Relaxed structures: R-3m SrSn2As2(0001) on P21/m MoTe2(001)

3 cells of SrSn2As2(0001) on 2 of MoTe2(001), with [1-100] along [010]; the film is strained by −0.2% and −4.5% in the plane and +2.8% along its normal. The learned potential PET-MAD placed the film on the substrate, for up to three pairs of terminations. DFT then relaxed up to 6 Å on each side of the interface, with the rest of the substrate held and the rest of the film rigid, and the same atoms of each slab alone.

The interface (12 As, 8 Mo, 12 Sn, 6 Sr and 16 Te atoms), relaxed in r2SCAN+rVV10:
54
Lattice="-6.9945 0 0 -3.4973 -6.3308 0 0 0 43.2" pbc="T T F"
Te -6.115 -1.29 6.602
Te -2.618 -1.29 6.602
Te -7.867 -4.434 7.173
Te -4.369 -4.434 7.173
Mo -7.865 -1.955 8.553
Mo -4.368 -1.955 8.553
Mo -9.618 -5.998 8.753
Mo -6.121 -5.998 8.753
Te -6.119 -3.527 10.102
Te -2.622 -3.527 10.102
Te -4.372 -0.332 10.702
Te -0.874 -0.332 10.702
Te -7.882 -3.005 13.677
Te -4.386 -3.018 13.654
Te -9.619 -6.205 14.262
Te -6.141 -6.205 14.261
Mo -6.115 -2.359 15.614
Mo -2.662 -2.36 15.612
Mo -7.871 -4.628 15.828
Mo -4.379 -4.648 15.798
Te -4.381 -0.772 17.172
Te -0.886 -0.803 17.153
Te -6.107 -4.007 17.758
Te -2.65 -4.006 17.753
Sn -4.365 -6.177 20.781
Sn -4.352 -2.002 20.78
Sn -7.896 -4.116 20.863
As -6.711 -6.223 22.234
As -6.72 -1.976 22.198
As -3.242 -4.094 22.284
Sr -9.09 -6.214 24.186
Sr -5.606 -4.092 24.191
Sr -2.086 -1.986 24.195
As -4.468 -6.206 26.229
As -7.965 -4.096 26.229
As -4.468 -1.985 26.229
Sn -6.804 -6.209 27.623
Sn -3.306 -4.098 27.623
Sn -6.804 -1.988 27.623
Sn -9.145 -6.207 29.936
Sn -5.648 -4.097 29.936
Sn -2.151 -1.987 29.936
As -4.485 -6.208 31.335
As -7.983 -4.098 31.335
As -4.486 -1.988 31.335
Sr -6.849 -6.208 33.358
Sr -3.352 -4.098 33.358
Sr -6.849 -1.988 33.358
As -9.212 -6.207 35.324
As -5.715 -4.097 35.324
As -2.217 -1.987 35.324
Sn -4.572 -6.209 36.75
Sn -8.069 -4.099 36.75
Sn -4.572 -1.988 36.75

The slab of P21/m MoTe2(001) alone (8 Mo and 16 Te atoms), relaxed in r2SCAN+rVV10:
24
Lattice="-6.9945 0 0 -3.4973 -6.3308 0 0 0 25.6" pbc="T T F"
Te -6.115 -1.29 7.292
Te -2.618 -1.29 7.292
Te -7.867 -4.434 7.862
Te -4.369 -4.434 7.862
Mo -7.865 -1.955 9.242
Mo -4.368 -1.955 9.242
Mo -9.618 -5.998 9.442
Mo -6.121 -5.998 9.442
Te -6.119 -3.527 10.791
Te -2.622 -3.527 10.791
Te -4.372 -0.332 11.391
Te -0.874 -0.332 11.391
Te -7.864 -2.998 14.258
Te -4.367 -2.993 14.266
Te -9.614 -6.181 14.87
Te -6.114 -6.178 14.877
Mo -6.123 -2.34 16.207
Mo -2.612 -2.34 16.209
Mo -7.871 -4.618 16.419
Mo -4.358 -4.618 16.421
Te -4.369 -0.774 17.769
Te -0.867 -0.772 17.775
Te -6.115 -3.979 18.359
Te -2.618 -3.973 18.369

The strained slab of R-3m SrSn2As2(0001) alone (12 As, 12 Sn and 6 Sr atoms), relaxed in r2SCAN+rVV10:
30
Lattice="-6.9945 0 0 -3.4973 -6.3308 0 0 0 30.24" pbc="T T F"
Sn -4.392 -6.217 7.128
Sn -7.889 -4.107 7.128
Sn -4.392 -1.997 7.128
As -6.741 -6.217 8.56
As -3.244 -4.107 8.56
As -6.741 -1.997 8.56
Sr -9.107 -6.217 10.569
Sr -5.61 -4.107 10.569
Sr -2.113 -1.997 10.568
As -4.479 -6.218 12.568
As -7.977 -4.108 12.568
As -4.479 -1.998 12.568
Sn -6.815 -6.221 13.962
Sn -3.318 -4.111 13.962
Sn -6.815 -2 13.962
Sn -9.156 -6.219 16.274
Sn -5.659 -4.109 16.274
Sn -2.162 -1.999 16.274
As -4.497 -6.22 17.673
As -7.994 -4.11 17.673
As -4.497 -2 17.673
Sr -6.861 -6.221 19.696
Sr -3.363 -4.11 19.696
Sr -6.861 -2 19.696
As -9.223 -6.22 21.663
As -5.726 -4.109 21.663
As -2.229 -1.999 21.663
Sn -4.583 -6.221 23.088
Sn -8.081 -4.111 23.088
Sn -4.583 -2.001 23.088

The interface (12 As, 8 Mo, 12 Sn, 6 Sr and 16 Te atoms), relaxed in r2SCAN+rVV10:
54
Lattice="-6.9945 0 0 -3.4973 -6.3308 0 0 0 43.2" pbc="T T F"
Te -7.869 -2.703 6.599
Te -4.371 -2.703 6.599
Te -9.618 -5.89 7.171
Te -6.12 -5.89 7.171
Mo -6.119 -2.034 8.548
Mo -2.622 -2.034 8.548
Mo -7.871 -4.321 8.751
Mo -4.374 -4.321 8.751
Te -4.378 -0.468 10.098
Te -0.881 -0.468 10.098
Te -6.12 -3.659 10.701
Te -2.623 -3.659 10.701
Te -6.129 -0.017 13.674
Te -2.633 -0.004 13.652
Te -7.889 -3.116 14.253
Te -4.373 -3.118 14.256
Mo -4.358 -0.638 15.615
Mo -0.904 -0.637 15.614
Mo -6.139 -4.682 15.79
Mo -2.633 -4.7 15.818
Te -6.135 -2.201 17.144
Te -2.635 -2.23 17.173
Te -4.402 -5.315 17.746
Te -7.862 -5.318 17.752
Sn -6.106 -3.002 20.775
Sn -2.594 -0.851 20.769
Sn -9.635 -5.054 20.851
As -8.45 -2.953 22.23
As -4.963 -0.868 22.185
As -4.982 -5.087 22.272
Sr -7.344 -5.083 24.184
Sr -3.836 -2.961 24.177
Sr -7.322 -0.858 24.189
As -9.703 -5.076 26.22
As -6.206 -2.966 26.22
As -2.708 -0.856 26.22
Sn -5.044 -5.079 27.614
Sn -8.541 -2.969 27.614
Sn -5.044 -0.858 27.614
Sn -7.385 -5.077 29.926
Sn -3.888 -2.967 29.926
Sn -7.385 -0.857 29.926
As -9.72 -5.078 31.326
As -6.223 -2.968 31.326
As -2.726 -0.858 31.326
Sr -5.09 -5.079 33.348
Sr -8.587 -2.968 33.348
Sr -5.09 -0.858 33.348
As -7.452 -5.077 35.315
As -3.955 -2.967 35.315
As -7.452 -0.857 35.315
Sn -2.812 -5.079 36.74
Sn -6.309 -2.969 36.74
Sn -2.812 -0.859 36.74

The slab of P21/m MoTe2(001) alone (8 Mo and 16 Te atoms), relaxed in r2SCAN+rVV10:
24
Lattice="-6.9945 0 0 -3.4973 -6.3308 0 0 0 25.6" pbc="T T F"
Te -7.869 -2.703 7.289
Te -4.371 -2.703 7.289
Te -9.618 -5.89 7.861
Te -6.12 -5.89 7.861
Mo -6.119 -2.034 9.237
Mo -2.622 -2.034 9.237
Mo -7.871 -4.321 9.44
Mo -4.374 -4.321 9.44
Te -4.378 -0.468 10.788
Te -0.881 -0.468 10.788
Te -6.12 -3.659 11.39
Te -2.623 -3.659 11.39
Te -6.12 -0.027 14.27
Te -2.623 -0.026 14.268
Te -7.869 -3.139 14.878
Te -4.371 -3.137 14.873
Mo -4.367 -0.655 16.217
Mo -0.874 -0.656 16.218
Mo -6.119 -4.706 16.419
Mo -2.633 -4.706 16.419
Te -6.121 -2.224 17.777
Te -2.627 -2.225 17.778
Te -7.872 -5.337 18.362
Te -4.374 -5.342 18.368
